Relaxed point defects in Rh2AlB2 (Cmmm)

Each is one defect in a periodic cell, named by the atoms that it adds and removes. Nearby atoms may have rearranged, and its site needn't be the most stable one. Unless it was free, the lattice is the bulk crystal's, which may come from another functional.

One Al vacancy (Al11B24Rh24), relaxed in r2SCAN:
59
Lattice="-9.2763 0 0 4.6382 6.0378 5.6915 -4.6382 6.0378 -5.6915" pbc="T T T"
B -12.368 5.22 -4.269
Al -9.407 6.038 -4.269
Al -6.053 6.038 -4.269
B -12.368 6.855 -4.269
Rh -10.843 4.183 -2.947
Rh -4.617 4.183 -2.947
Rh -10.843 7.893 -2.947
Rh -4.617 7.893 -2.947
Rh -7.73 4.325 -2.779
Rh -7.73 7.75 -2.779
Al -3.092 6.038 -1.769
B -9.275 3.529 -1.45
B -6.185 3.529 -1.45
B -3.092 3.485 -1.481
Al -9.292 6.038 -1.53
Al -6.168 6.038 -1.53
B -9.275 8.546 -1.45
B -6.185 8.546 -1.45
B -3.092 8.59 -1.481
B -4.637 2.508 -1.395
B -1.547 2.508 -1.395
B -7.73 2.552 -1.365
B -7.73 9.523 -1.365
B -4.637 9.567 -1.395
B -1.547 9.567 -1.395
Rh -4.631 4.442 -0.221
Rh -1.553 4.442 -0.221
Rh -4.631 7.633 -0.221
Rh -1.553 7.633 -0.221
Rh -3.092 1.713 -0.067
Rh -3.092 10.362 -0.067
Rh -6.205 1.855 0.102
Rh 0.021 1.855 0.102
Rh -7.73 4.393 0.06
Rh -7.73 7.682 0.06
Rh -6.205 10.22 0.102
Rh 0.021 10.22 0.102
B -4.63 2.813 1.423
B -1.554 2.813 1.423
B -3.092 3.567 1.423
B -6.153 3.71 1.423
B -0.03 3.71 1.423
Al -6.137 6.038 1.423
Al -3.092 6.038 1.423
Al -0.046 6.038 1.423
B -6.153 8.365 1.423
B -0.03 8.365 1.423
B -3.092 8.509 1.423
B -4.63 9.262 1.423
B -1.554 9.262 1.423
Rh 1.546 4.393 2.786
Rh 1.546 7.682 2.786
Rh -4.631 4.442 3.067
Rh -1.553 4.442 3.067
Rh -4.631 7.633 3.067
Rh -1.553 7.633 3.067
Al -0.016 6.038 4.376
Al 3.109 6.038 4.376
Al -3.092 6.038 4.616
